Relaxed structures from a DFT study of these cases:
- the reaction Al(acac)2* + F* + Hacac(g) → Al(acac)3* + HF(g) at a top Al atom (originally bonded to 3 F and 3 O) on fluorinated α-Al2O3(0001), with 10.2 F per nm²
- the reaction Al(acac)3* → Al vacancy + Al(acac)3(g) at a top Al atom (originally bonded to 3 F and 3 O) on fluorinated α-Al2O3(0001), with 10.2 F per nm²
- the reaction Al* + 3 F* → Al vacancy + AlF3(g) at a top Al atom (originally bonded to 3 F and 3 O) on fluorinated α-Al2O3(0001), with 10.2 F per nm²
- the reaction Al* + 3 F* + 3 Hacac(g) → Al vacancy + Al(acac)3(g) + 3 HF(g) at a top Al atom (originally bonded to 3 F and 3 O) on fluorinated α-Al2O3(0001), with 10.2 F per nm²
- the reaction Al(acac)2* + F* + Sn(acac)2(g) → Al(acac)3* + SnF(acac)(g) at a top Al atom (originally bonded to 3 F and 3 O) on fluorinated α-Al2O3(0001), with 10.2 F per nm²
- the reaction Al* + 3 F* + 3 Sn(acac)2(g) → Al vacancy + Al(acac)3(g) + 3 SnF(acac)(g) at a top Al atom (originally bonded to 3 F and 3 O) on fluorinated α-Al2O3(0001), with 10.2 F per nm²
- a top Al atom (originally bonded to 3 F and 3 O) carrying 2 acac (the surface has 2 F fewer) on fluorinated α-Al2O3(0001), with 10.2 F per nm²
- a top Al atom (originally bonded to 3 F and 3 O) carrying 3 acac (the surface has 3 F fewer) on fluorinated α-Al2O3(0001), with 10.2 F per nm²

They can include metastable forms and reference structures, such as a clean host or a free molecule. Learned potentials proposed many of the starting structures, and made any amorphous part.

A slab (Al56C15F25H21O76), relaxed in r2SCAN+rVV10 with the first 42 atoms held:
193
Lattice="12.5758 0 0 -6.2879 10.891 0 0 0 30" pbc="T T F"
F 8.126 1.446 6.001
F 3.639 3.002 6.001
F -0.848 4.56 6
F 7.23 6.113 6.001
F 2.74 7.672 6
F -1.755 9.225 6
F 6.331 10.783 6
Al 0.031 0.167 7.603
Al 8.114 1.724 7.604
Al 3.624 3.28 7.603
Al -0.867 4.836 7.604
Al 7.217 6.391 7.604
Al 2.726 7.947 7.604
Al -1.766 9.503 7.603
F 8.436 0.029 8.319
F 3.944 1.584 8.319
F -0.547 3.14 8.318
F 7.538 4.697 8.318
F 3.046 6.253 8.318
F -1.445 7.808 8.318
F 6.639 9.364 8.318
O 11.106 0.622 8.385
O 1.325 1.072 8.357
O 6.614 2.178 8.385
O 9.409 2.628 8.357
O 2.123 3.734 8.385
O 4.918 4.184 8.357
O -2.368 5.29 8.385
O 0.427 5.74 8.357
O 5.716 6.846 8.385
O -4.065 7.295 8.357
O 1.225 8.402 8.385
O 4.02 8.852 8.357
O -3.267 9.957 8.384
O -0.472 10.407 8.357
Al 5.508 1.033 9.221
Al 1.017 2.589 9.221
Al 9.102 4.145 9.221
Al 4.61 5.701 9.221
Al 0.118 7.257 9.221
Al -4.372 8.813 9.221
Al 3.712 10.369 9.221
Al 2.666 0.476 9.542
Al 10.753 2.03 9.541
Al 6.253 3.582 9.544
Al 1.764 5.132 9.548
Al -2.729 6.692 9.538
Al 5.359 8.249 9.541
Al 0.869 9.808 9.535
O 4.297 0.106 10.465
O 6.813 0.524 10.484
O 9.622 0.905 10.471
O -0.203 1.671 10.471
O 2.323 2.081 10.488
O 5.126 2.456 10.472
O 7.881 3.227 10.459
O 10.413 3.644 10.484
O 0.621 4.01 10.484
O 3.387 4.78 10.465
O 5.916 5.198 10.478
O 8.716 5.572 10.476
O -1.11 6.335 10.467
O 1.422 6.747 10.478
O 4.222 7.125 10.468
O 6.986 7.89 10.468
O -3.066 8.305 10.484
O -0.271 8.682 10.468
O 2.499 9.44 10.457
O 5.021 9.866 10.495
O -4.756 10.24 10.474
Al 0.025 0.023 11.308
Al 8.095 1.574 11.289
Al 3.607 3.122 11.315
Al -0.896 4.68 11.306
Al 7.19 6.226 11.302
Al 2.71 7.78 11.279
Al -1.784 9.349 11.276
Al 5.394 1.049 11.836
Al 0.881 2.606 11.849
Al 8.954 4.168 11.821
Al 4.476 5.691 11.824
Al -0.021 7.24 11.804
Al -4.499 8.802 11.811
Al 3.602 10.364 11.802
O 8.362 0.135 12.588
O 11.202 0.508 12.645
O 3.881 1.671 12.633
O 9.193 2.536 12.619
O 2.195 3.612 12.642
O 4.704 4.057 12.632
O 0.201 5.603 12.622
O 5.769 6.737 12.632
O 8.304 7.157 12.642
O 1.272 8.279 12.597
O 3.805 8.705 12.644
O 6.58 9.477 12.649
O -3.2 9.848 12.614
O 1.074 0.961 12.67
O 6.701 2.046 12.656
O -0.643 3.204 12.719
O 7.444 4.802 12.65
O -2.303 5.143 12.673
O 2.963 6.355 12.666
O -1.52 7.907 12.662
O -0.685 10.272 12.682
Al 2.696 0.557 13.516
Al 10.715 2.066 13.545
Al 0.963 9.891 13.473
Al 6.307 3.651 13.647
Al 1.814 5.196 13.624
Al -2.675 6.77 13.621
Al 5.449 8.343 13.559
Al 8.064 1.583 13.898
Al 3.548 3.103 13.92
Al -0.938 4.677 13.907
Al 7.125 6.23 13.891
Al 2.592 7.778 13.861
Al -1.889 9.317 13.86
Al 6.198 10.87 13.94
F 6.973 0.38 14.675
O 9.616 1.075 14.672
O 2.508 1.924 14.713
F 5.103 2.737 14.734
F 0.599 4.308 14.726
F 8.716 5.678 14.717
O 6.785 7.764 14.743
O 2.234 9.304 14.698
O 5.052 9.723 14.733
F -2.233 10.799 14.716
O 7.705 3.088 14.783
O 3.193 4.647 14.781
O 6.025 5.13 14.762
O -1.31 6.206 14.777
O 1.491 6.69 14.757
F 4.142 7.239 14.844
O -3.012 8.241 14.751
F -0.356 8.841 14.829
O -1.953 3.507 14.945
O -4.841 10.515 14.899
O -0.366 1.444 15.141
Al 3.511 10.341 15.289
Al -4.545 8.793 15.442
Al 4.507 5.548 15.453
Al -0.03 7.151 15.463
Al 8.97 3.81 15.718
Al 1.362 1.285 15.82
Al -1.227 2.506 16.458
H 1.929 5.412 16.747
F 9.495 2.455 16.81
O 0.891 2.783 16.827
O 8.417 4.869 17.022
O 3.4 10.366 17.033
F 4.485 5.754 17.108
F -0.042 7.405 17.104
F -4.612 8.753 17.113
O 2.412 0.672 17.178
H 5.153 0.79 17.166
C 1.817 3.461 17.446
O -1.424 4.048 17.498
C 3.26 1.484 17.694
C 1.596 4.907 17.658
H 3.422 7.659 17.734
O 11.603 1.241 17.761
C 3.003 2.855 17.847
H 0.545 5.143 17.772
C 4.567 0.896 18.087
H 1.939 8.54 18.082
C 3.716 9.719 18.09
C 8.532 5.23 18.239
H 3.764 3.484 18.287
H 7.439 7.016 18.313
H 6.443 5.581 18.438
C 2.989 8.447 18.361
H 2.189 5.293 18.483
H -1.866 10.783 18.488
C 11.817 0.397 18.686
C -1.751 4.335 18.701
H 5.122 1.525 18.78
C 7.386 6.019 18.769
C 4.727 10.167 18.931
C 9.631 4.953 19.059
H -5.142 10.643 19.337
H 0.961 1.508 19.367
H 3.087 8.133 19.399
H -0.051 3.296 19.487
C 0.452 0.568 19.559
C -0.757 4.06 19.795
H 4.987 9.552 19.781
H 7.417 6.119 19.852
H -0.195 4.974 20.004
H 9.539 5.255 20.094
H 0.177 0.496 20.612
H -1.257 3.761 20.716

A slab (Al56C15F25H21O76), relaxed in r2SCAN+rVV10 with the first 42 atoms held:
193
Lattice="12.5758 0 0 -6.2879 10.891 0 0 0 30" pbc="T T F"
F 8.126 1.446 6.001
F 3.639 3.002 6.001
F -0.848 4.56 6
F 7.23 6.113 6.001
F 2.74 7.672 6
F -1.755 9.225 6
F 6.331 10.783 6
Al 0.031 0.167 7.603
Al 8.114 1.724 7.604
Al 3.624 3.28 7.603
Al -0.867 4.836 7.604
Al 7.217 6.391 7.604
Al 2.726 7.947 7.604
Al -1.766 9.503 7.603
F 8.436 0.029 8.319
F 3.944 1.584 8.319
F -0.547 3.14 8.318
F 7.538 4.697 8.318
F 3.046 6.253 8.318
F -1.445 7.808 8.318
F 6.639 9.364 8.318
O 11.106 0.622 8.385
O 1.325 1.072 8.357
O 6.614 2.178 8.385
O 9.409 2.628 8.357
O 2.123 3.734 8.385
O 4.918 4.184 8.357
O -2.368 5.29 8.385
O 0.427 5.74 8.357
O 5.716 6.846 8.385
O -4.065 7.295 8.357
O 1.225 8.402 8.385
O 4.02 8.852 8.357
O -3.267 9.957 8.384
O -0.472 10.407 8.357
Al 5.508 1.033 9.221
Al 1.017 2.589 9.221
Al 9.102 4.145 9.221
Al 4.61 5.701 9.221
Al 0.118 7.257 9.221
Al -4.372 8.813 9.221
Al 3.712 10.369 9.221
Al 2.667 0.477 9.541
Al 10.751 2.03 9.542
Al 6.253 3.581 9.546
Al 1.763 5.132 9.549
Al -2.729 6.692 9.538
Al 5.359 8.248 9.54
Al 0.869 9.809 9.535
O 4.298 0.107 10.465
O 6.814 0.523 10.486
O 9.621 0.905 10.471
O -0.204 1.674 10.47
O 2.323 2.082 10.487
O 5.126 2.455 10.474
O 7.883 3.224 10.464
O 10.412 3.644 10.488
O 0.62 4.011 10.487
O 3.386 4.779 10.466
O 5.915 5.196 10.476
O 8.717 5.57 10.475
O -1.111 6.335 10.468
O 1.421 6.747 10.479
O 4.221 7.124 10.466
O 6.986 7.889 10.465
O -3.065 8.305 10.484
O -0.271 8.683 10.468
O 2.498 9.441 10.458
O 5.021 9.865 10.49
O -4.755 10.239 10.47
Al 0.025 0.022 11.297
Al 8.096 1.571 11.297
Al 3.605 3.12 11.318
Al -0.896 4.681 11.308
Al 7.192 6.225 11.297
Al 2.709 7.78 11.28
Al -1.784 9.351 11.276
Al 5.395 1.05 11.838
Al 8.955 4.162 11.824
Al 4.472 5.69 11.823
Al -0.02 7.242 11.804
Al -4.499 8.801 11.809
Al 3.602 10.364 11.801
Al 0.878 2.607 11.851
O 8.369 0.14 12.595
O 11.2 0.503 12.634
O 3.88 1.671 12.636
O 9.207 2.535 12.64
O 2.19 3.609 12.648
O 4.7 4.056 12.63
O 7.441 4.803 12.647
O 0.198 5.606 12.624
O 5.764 6.738 12.624
O 8.302 7.155 12.637
O 1.271 8.282 12.597
O 3.804 8.705 12.642
O 6.577 9.475 12.638
O -3.198 9.848 12.611
O 1.078 0.958 12.658
O 6.706 2.044 12.656
O -0.649 3.212 12.726
O -2.309 5.146 12.679
O 2.959 6.355 12.666
O -1.519 7.911 12.66
O -0.683 10.275 12.687
Al 2.695 0.554 13.517
Al 0.966 9.897 13.475
Al 10.741 2.048 13.568
Al 6.297 3.651 13.639
Al 1.813 5.197 13.628
Al -2.676 6.782 13.612
Al 5.446 8.344 13.556
Al 8.078 1.591 13.91
Al 3.543 3.101 13.928
Al -0.944 4.685 13.909
Al 7.106 6.236 13.881
Al 2.59 7.779 13.863
Al -1.891 9.318 13.863
Al 6.201 10.864 13.914
F 6.981 0.388 14.684
O 9.625 1.069 14.706
O 2.513 1.914 14.726
F 5.101 2.737 14.733
F 0.59 4.316 14.731
F 8.703 5.673 14.71
O 6.78 7.767 14.73
O -3.021 8.241 14.742
O 2.236 9.31 14.693
O 5.059 9.729 14.727
F -2.237 10.795 14.723
O 7.693 3.098 14.776
O 3.19 4.647 14.784
O 6.017 5.132 14.759
O -1.317 6.214 14.778
O 1.487 6.693 14.759
F 4.14 7.242 14.841
F -0.359 8.842 14.837
O -4.851 10.514 14.887
O -0.372 1.491 15.038
O -1.972 3.541 14.993
Al 3.524 10.322 15.308
Al 4.502 5.55 15.466
Al -0.032 7.152 15.468
Al -4.553 8.785 15.454
Al 8.912 3.95 15.663
Al 1.333 1.277 15.798
Al -1.218 2.513 16.414
O 0.872 2.778 16.798
H 1.844 5.372 16.764
O 9.446 2.444 16.879
F 8.562 4.853 17.025
F 4.455 5.749 17.116
F -0.032 7.399 17.112
F -4.61 8.755 17.113
O 3.363 10.171 17.05
O 2.267 0.621 17.216
O 11.582 1.06 17.514
C 1.789 3.42 17.473
H 4.957 0.451 17.577
H 6.935 2.397 17.652
O -1.239 3.892 17.692
C 1.605 4.867 17.705
C 3.098 1.378 17.826
H 7.648 0.809 17.862
C 2.924 2.764 17.938
H 0.571 5.107 17.928
H 3.561 7.576 18.001
C 8.984 2.429 18.102
H 2.008 8.368 18.239
C 3.699 9.667 18.175
C 7.641 1.825 18.264
C 4.281 0.687 18.407
H 3.676 3.354 18.442
H 2.285 5.243 18.464
C 3.054 8.379 18.552
C 11.651 0.527 18.67
C -1.867 3.939 18.797
H -2.317 10.625 18.837
C 4.617 10.289 19.019
H 4.809 1.298 19.136
C 9.669 3.048 19.125
H -1.573 5.989 19.162
H 7.312 1.824 19.301
H 1.004 0.544 19.51
H 0.249 2.136 19.463
H 3.147 8.167 19.615
C 0.061 1.08 19.651
C -1.497 5.052 19.719
H -0.453 4.949 20.027
H 4.803 9.843 19.985
H 9.225 3.09 20.109
H -2.136 5.088 20.598
H -0.268 0.928 20.678

A slab (Al56C15F25H21O76), relaxed in r2SCAN+rVV10 with the first 42 atoms held:
193
Lattice="12.5758 0 0 -6.2879 10.891 0 0 0 30" pbc="T T F"
F 8.126 1.446 6.001
F 3.639 3.002 6.001
F -0.848 4.56 6
F 7.23 6.113 6.001
F 2.74 7.672 6
F -1.755 9.225 6
F 6.331 10.783 6
Al 0.031 0.167 7.603
Al 8.114 1.724 7.604
Al 3.624 3.28 7.603
Al -0.867 4.836 7.604
Al 7.217 6.391 7.604
Al 2.726 7.947 7.604
Al -1.766 9.503 7.603
F 8.436 0.029 8.319
F 3.944 1.584 8.319
F -0.547 3.14 8.318
F 7.538 4.697 8.318
F 3.046 6.253 8.318
F -1.445 7.808 8.318
F 6.639 9.364 8.318
O 11.106 0.622 8.385
O 1.325 1.072 8.357
O 6.614 2.178 8.385
O 9.409 2.628 8.357
O 2.123 3.734 8.385
O 4.918 4.184 8.357
O -2.368 5.29 8.385
O 0.427 5.74 8.357
O 5.716 6.846 8.385
O -4.065 7.295 8.357
O 1.225 8.402 8.385
O 4.02 8.852 8.357
O -3.267 9.957 8.384
O -0.472 10.407 8.357
Al 5.508 1.033 9.221
Al 1.017 2.589 9.221
Al 9.102 4.145 9.221
Al 4.61 5.701 9.221
Al 0.118 7.257 9.221
Al -4.372 8.813 9.221
Al 3.712 10.369 9.221
Al 2.666 0.476 9.542
Al 10.753 2.03 9.541
Al 6.253 3.582 9.544
Al 1.764 5.132 9.548
Al -2.729 6.693 9.538
Al 5.36 8.249 9.541
Al 0.869 9.808 9.535
O 4.297 0.106 10.465
O 6.813 0.524 10.484
O 9.622 0.905 10.471
O -0.203 1.671 10.471
O 2.323 2.081 10.488
O 5.126 2.456 10.472
O 7.881 3.227 10.459
O 10.413 3.644 10.484
O 0.62 4.01 10.484
O 3.387 4.78 10.465
O 5.916 5.198 10.478
O 8.716 5.571 10.475
O -1.11 6.335 10.467
O 1.422 6.747 10.479
O 4.222 7.124 10.468
O 6.986 7.89 10.468
O -3.066 8.305 10.484
O -0.271 8.682 10.468
O 2.499 9.44 10.457
O 5.021 9.866 10.495
O -4.756 10.24 10.474
Al 0.025 0.023 11.308
Al 8.095 1.574 11.29
Al 3.607 3.122 11.315
Al -0.896 4.68 11.305
Al 7.191 6.226 11.302
Al 2.71 7.78 11.279
Al -1.784 9.349 11.275
Al 5.394 1.049 11.836
Al 0.881 2.606 11.849
Al 8.954 4.168 11.821
Al 4.476 5.691 11.824
Al -0.021 7.24 11.804
Al -4.499 8.802 11.811
Al 3.602 10.364 11.802
O 8.362 0.135 12.588
O 11.202 0.508 12.645
O 3.881 1.671 12.633
O 9.193 2.535 12.619
O 2.195 3.611 12.642
O 4.704 4.057 12.632
O 7.444 4.802 12.65
O 0.202 5.603 12.622
O 5.769 6.737 12.631
O 8.304 7.157 12.642
O 1.272 8.279 12.597
O 3.805 8.705 12.644
O 6.58 9.477 12.649
O -3.199 9.848 12.614
O 1.074 0.961 12.67
O 6.701 2.046 12.656
O -0.643 3.204 12.72
O -2.303 5.143 12.672
O 2.963 6.355 12.666
O -1.52 7.907 12.661
O -0.684 10.272 12.682
Al 2.696 0.557 13.516
Al 10.715 2.066 13.547
Al 0.963 9.891 13.474
Al 6.306 3.651 13.646
Al 1.814 5.196 13.623
Al -2.675 6.77 13.62
Al 5.449 8.343 13.559
Al 8.064 1.584 13.899
Al 3.548 3.103 13.92
Al -0.938 4.678 13.906
Al 7.124 6.23 13.891
Al 2.592 7.779 13.861
Al -1.889 9.317 13.86
Al 6.197 10.87 13.94
F 6.972 0.381 14.676
O 9.616 1.075 14.673
O 2.508 1.923 14.714
F 5.103 2.737 14.734
F 0.599 4.308 14.726
F 8.716 5.677 14.716
O 6.785 7.764 14.742
O 2.234 9.305 14.699
O 5.052 9.723 14.733
F -2.233 10.799 14.716
O 7.705 3.088 14.783
O 3.193 4.647 14.78
O 6.024 5.13 14.761
O -1.31 6.207 14.777
O 1.491 6.69 14.757
F 4.142 7.239 14.844
O -3.012 8.24 14.75
F -0.356 8.84 14.829
O -1.953 3.509 14.945
O -4.841 10.514 14.899
O -0.367 1.445 15.14
Al 3.511 10.341 15.29
Al -4.545 8.792 15.442
Al 4.507 5.547 15.453
Al -0.03 7.15 15.464
Al 8.969 3.812 15.718
Al 1.361 1.284 15.819
Al -1.226 2.511 16.458
H 1.911 5.407 16.734
F 9.495 2.46 16.809
O 0.89 2.782 16.828
O 8.417 4.873 17.021
O 3.404 10.361 17.035
F 4.486 5.752 17.108
F -0.04 7.404 17.105
F -4.609 8.748 17.113
O 2.408 0.669 17.179
H 5.156 0.803 17.158
C 1.818 3.46 17.445
O -1.423 4.054 17.498
C 3.259 1.481 17.691
C 1.599 4.906 17.656
H 3.431 7.656 17.725
O 11.596 1.246 17.76
C 3.004 2.852 17.845
H 0.551 5.141 17.792
C 4.567 0.892 18.08
H 1.952 8.533 18.101
C 3.729 9.714 18.09
C 8.529 5.229 18.24
H 3.766 3.481 18.282
H 7.435 7.014 18.314
H 6.44 5.579 18.44
C 3.007 8.44 18.364
H 2.211 5.297 18.465
H -1.862 10.773 18.465
C 11.819 0.406 18.685
C -1.755 4.332 18.702
H 5.119 1.514 18.782
C 7.383 6.018 18.77
C 4.741 10.166 18.927
C 9.625 4.946 19.062
H 0.978 1.511 19.333
H 3.121 8.119 19.399
H -5.17 10.643 19.424
H -0.053 3.293 19.483
C 0.442 0.598 19.571
C -0.765 4.049 19.798
H 5.007 9.551 19.776
H 7.415 6.118 19.853
H -0.209 4.964 20.023
H 9.53 5.24 20.098
H 0.14 0.604 20.62
H -1.268 3.733 20.711

A slab (Al56C15F25H21O76), relaxed in r2SCAN+rVV10 with the first 42 atoms held:
193
Lattice="12.5758 0 0 -6.2879 10.891 0 0 0 30" pbc="T T F"
F 8.126 1.446 6.001
F 3.639 3.002 6.001
F -0.848 4.56 6
F 7.23 6.113 6.001
F 2.74 7.672 6
F -1.755 9.225 6
F 6.331 10.783 6
Al 0.031 0.167 7.603
Al 8.114 1.724 7.604
Al 3.624 3.28 7.603
Al -0.867 4.836 7.604
Al 7.217 6.391 7.604
Al 2.726 7.947 7.604
Al -1.766 9.503 7.603
F 8.436 0.029 8.319
F 3.944 1.584 8.319
F -0.547 3.14 8.318
F 7.538 4.697 8.318
F 3.046 6.253 8.318
F -1.445 7.808 8.318
F 6.639 9.364 8.318
O 11.106 0.622 8.385
O 1.325 1.072 8.357
O 6.614 2.178 8.385
O 9.409 2.628 8.357
O 2.123 3.734 8.385
O 4.918 4.184 8.357
O -2.368 5.29 8.385
O 0.427 5.74 8.357
O 5.716 6.846 8.385
O -4.065 7.295 8.357
O 1.225 8.402 8.385
O 4.02 8.852 8.357
O -3.267 9.957 8.384
O -0.472 10.407 8.357
Al 5.508 1.033 9.221
Al 1.017 2.589 9.221
Al 9.102 4.145 9.221
Al 4.61 5.701 9.221
Al 0.118 7.257 9.221
Al -4.372 8.813 9.221
Al 3.712 10.369 9.221
Al 2.667 0.477 9.542
Al 10.751 2.03 9.542
Al 6.253 3.581 9.546
Al 1.764 5.132 9.549
Al -2.729 6.692 9.538
Al 5.359 8.248 9.54
Al 0.869 9.809 9.535
O 4.298 0.107 10.465
O 6.814 0.523 10.486
O 9.62 0.906 10.471
O -0.204 1.674 10.469
O 2.323 2.083 10.487
O 5.126 2.455 10.474
O 7.883 3.224 10.464
O 10.412 3.644 10.487
O 0.62 4.011 10.487
O 3.386 4.779 10.466
O 5.915 5.197 10.476
O 8.717 5.57 10.474
O -1.11 6.335 10.468
O 1.422 6.748 10.479
O 4.221 7.124 10.466
O 6.986 7.889 10.464
O -3.065 8.305 10.483
O -0.271 8.683 10.468
O 2.499 9.441 10.458
O 5.021 9.865 10.49
O -4.755 10.239 10.47
Al 0.025 0.023 11.297
Al 8.096 1.572 11.297
Al 3.605 3.12 11.318
Al -0.896 4.681 11.308
Al 7.191 6.225 11.297
Al 2.709 7.781 11.28
Al -1.784 9.35 11.276
Al 5.395 1.049 11.838
Al 8.955 4.163 11.824
Al 4.471 5.69 11.823
Al -0.019 7.241 11.804
Al -4.498 8.802 11.809
Al 3.602 10.364 11.801
Al 0.878 2.608 11.851
O 8.369 0.14 12.595
O 11.2 0.504 12.634
O 3.88 1.671 12.636
O 9.206 2.535 12.639
O 2.191 3.609 12.649
O 4.7 4.057 12.631
O 7.441 4.803 12.647
O 0.199 5.606 12.624
O 5.764 6.738 12.624
O 8.302 7.156 12.636
O 1.271 8.282 12.597
O 3.805 8.705 12.642
O 6.577 9.475 12.638
O -3.198 9.849 12.611
O 1.079 0.959 12.658
O 6.706 2.044 12.656
O -0.649 3.212 12.726
O -2.309 5.146 12.678
O 2.96 6.355 12.666
O -1.518 7.911 12.659
O -0.682 10.275 12.687
Al 2.695 0.554 13.517
Al 0.966 9.897 13.475
Al 10.74 2.05 13.568
Al 6.297 3.652 13.639
Al 1.813 5.197 13.629
Al -2.675 6.781 13.61
Al 5.446 8.344 13.556
Al 8.077 1.591 13.91
Al 3.543 3.101 13.928
Al -0.944 4.683 13.91
Al 7.106 6.237 13.881
Al 2.59 7.78 13.863
Al -1.89 9.318 13.862
Al 6.202 10.865 13.914
F 6.98 0.388 14.684
O 9.624 1.07 14.706
O 2.512 1.914 14.725
F 5.101 2.736 14.733
F 0.591 4.315 14.732
F 8.704 5.673 14.708
O 6.781 7.768 14.73
O -3.019 8.24 14.74
O 2.235 9.31 14.693
O 5.059 9.73 14.727
F -2.237 10.795 14.723
O 7.692 3.099 14.776
O 3.191 4.647 14.784
O 6.017 5.133 14.759
O -1.316 6.213 14.777
O 1.487 6.693 14.759
F 4.14 7.243 14.84
F -0.359 8.841 14.837
O -4.851 10.514 14.887
O -0.371 1.491 15.041
O -1.974 3.539 14.989
Al 3.524 10.323 15.307
Al 4.502 5.552 15.467
Al -0.032 7.151 15.468
Al -4.55 8.785 15.453
Al 8.912 3.95 15.662
Al 1.334 1.277 15.8
Al -1.221 2.511 16.414
O 0.878 2.775 16.803
H 1.861 5.371 16.775
O 9.445 2.446 16.881
F 8.563 4.857 17.021
O 3.367 10.177 17.048
F 4.455 5.76 17.115
F -0.035 7.397 17.111
F -4.597 8.753 17.112
O 2.278 0.619 17.21
H 4.98 0.479 17.518
O 11.581 1.067 17.52
C 1.796 3.416 17.476
H 6.942 2.387 17.644
O -1.239 3.905 17.676
C 1.612 4.862 17.712
C 3.117 1.377 17.809
H 7.66 0.809 17.906
C 2.937 2.761 17.93
H 0.577 5.103 17.925
H 3.53 7.586 18.006
C 8.988 2.443 18.106
H 1.987 8.395 18.244
C 3.69 9.677 18.178
C 7.646 1.837 18.278
C 4.314 0.689 18.362
H 3.692 3.352 18.428
H 2.286 5.234 18.479
C 3.033 8.395 18.556
C 11.644 0.534 18.677
C -1.868 3.967 18.78
H -2.266 10.614 18.777
C 4.606 10.3 19.026
H 4.845 1.292 19.094
C 9.672 3.076 19.121
H -1.53 6.018 19.107
H 7.312 1.865 19.312
H 1.023 0.624 19.451
H 0.171 2.163 19.521
H 3.124 8.184 19.621
C 0.055 1.089 19.656
C -1.501 5.092 19.687
H -0.472 4.967 20.036
H 4.783 9.857 19.995
H 9.229 3.128 20.104
H -2.169 5.165 20.541
H -0.225 0.863 20.684
